Relaxed surfaces of CaY2CF4 (R-3m)

Miller indices refer to the conventional cell with roughly a = 3.7 Å, c = 28.7 Å. A slab's termination, or an adsorbate's site, needn't be the most stable one. Unless it was free, the lattice is the bulk crystal's, which may come from another functional.

A (0001) slab (2 C, 2 Ca, 8 F and 4 Y atoms), relaxed in r2SCAN with the first 8 atoms held:
16
Lattice="3.7032 0 0 -1.8516 3.2071 0 0 0 32.9234" pbc="T T F"
Y 1.852 1.069 11.955
C 0 0 13.303
Y 0 2.138 14.652
F 1.852 1.069 15.712
F 0 2.138 17.211
Ca 1.852 1.069 18.084
F 0 0 18.957
F 1.852 1.069 20.456
F 0 0 7.659
Ca 0 2.138 8.531
F 1.852 1.069 9.41
F 0 2.138 10.893
Y 0 0 21.517
C 0 2.138 22.862
Y 1.852 1.069 24.211
F 0 0 25.31

A (10-14) slab (4 C, 4 Ca, 16 F and 8 Y atoms), relaxed in r2SCAN:
32
Lattice="3.7032 0 0 0 10.4739 0 0 0 26.0196" pbc="T T F"
F 0 2.237 7.533
F 1.852 9.226 7.911
Y 1.852 3.581 8.356
Ca 0 10.449 8.508
C 0 5.159 8.806
Y 1.852 6.872 9.081
F 1.852 1.25 9.182
F 0 8.284 9.563
F 1.852 3.427 10.608
F 0 0.076 10.833
Y 0 4.862 11.167
Ca 1.852 1.279 11.524
C 1.852 6.55 11.558
Y 0 8.198 11.952
F 0 2.523 12.179
F 1.852 9.622 12.467
F 0 4.78 13.552
F 1.852 1.405 13.84
Y 1.852 6.204 14.068
Ca 0 2.649 14.496
C 0 7.851 14.462
Y 1.852 9.54 14.853
F 1.852 3.852 15.186
F 0 0.502 15.412
F 1.852 6.118 16.457
F 0 2.678 16.838
Y 0 7.53 16.939
C 1.852 9.243 17.214
Ca 1.852 3.953 17.511
Y 0 0.347 17.663
F 0 5.176 18.109
F 1.852 1.691 18.487

A (10-17) slab (5 C, 5 Ca, 20 F and 10 Y atoms), relaxed in r2SCAN with the first 16 atoms held:
40
Lattice="3.7032 0 0 -1.8516 12.1415 0 0 0 27.1679" pbc="T T F"
F 0 0.63 11.334
Ca 1.852 1.977 11.637
F 0 3.323 11.941
F 0 5.821 12.701
Y 1.852 7.315 12.889
C 0 9.036 12.9
Y 1.852 10.756 12.911
F 1.852 0.109 13.099
F 1.852 2.607 13.859
Ca 0 3.953 14.163
F 1.852 5.3 14.467
F 1.852 7.798 15.227
Y 1.852 0.591 15.437
Y 0 9.292 15.415
C 1.852 11.012 15.426
F 0 2.085 15.625
F 0 1.856 7.535
F 0 8.158 7.935
Y 1.852 3.38 8.018
Y 1.852 6.72 7.993
C 0 4.986 8.084
F 0 10.872 8.78
Ca 0 0.001 9.053
F 1.852 1.399 9.41
F 1.852 3.827 10.248
Y 0 8.811 10.309
Y 0 5.321 10.429
C 1.852 7.072 10.367
F 1.852 10.277 10.557
F 0 4.555 16.44
Ca 1.852 5.892 16.868
F 0 7.268 17.077
F 0 9.818 17.719
C 1.852 0.867 17.797
Y 0 2.5 17.84
Y 1.852 11.319 17.912
F 1.852 3.948 18.283
F 1.852 6.87 19.056
Ca 0 8.173 19.182
F 1.852 9.537 19.6

A (1 0 -1 10) slab (5 C, 5 Ca, 20 F and 10 Y atoms), relaxed in r2SCAN:
40
Lattice="3.7032 0 0 0 14.3422 0 0 0 24.5921" pbc="T T F"
F 0 3.019 7.601
Y 1.852 1.644 7.947
F 0 8.334 7.909
F 0 5.679 7.957
Ca 1.852 7.003 8.064
F 0 11.263 8.201
C 0 14.341 8.363
Y 1.852 12.746 8.514
Y 0 4.062 9.835
F 1.852 5.57 9.806
F 1.852 8.234 9.944
Ca 0 9.6 9.876
F 1.852 11.005 10.124
C 1.852 2.399 10.223
Y 0 0.685 10.627
F 1.852 13.534 10.671
F 0 7.948 11.782
Y 1.852 6.452 11.982
F 0 10.569 12.072
C 0 4.78 12.296
Ca 1.852 11.951 12.296
F 0 13.334 12.52
Y 1.852 3.108 12.61
F 0 1.612 12.81
F 1.852 10.368 13.921
Y 0 8.874 13.965
C 1.852 7.161 14.369
F 1.852 12.897 14.468
F 1.852 1.326 14.648
Ca 0 14.302 14.716
F 1.852 3.99 14.786
Y 0 5.498 14.757
Y 1.852 11.156 16.078
C 0 9.561 16.229
F 0 12.639 16.392
Ca 1.852 2.557 16.528
F 0 3.881 16.635
Y 1.852 7.916 16.645
F 0 1.226 16.683
F 0 6.541 16.992
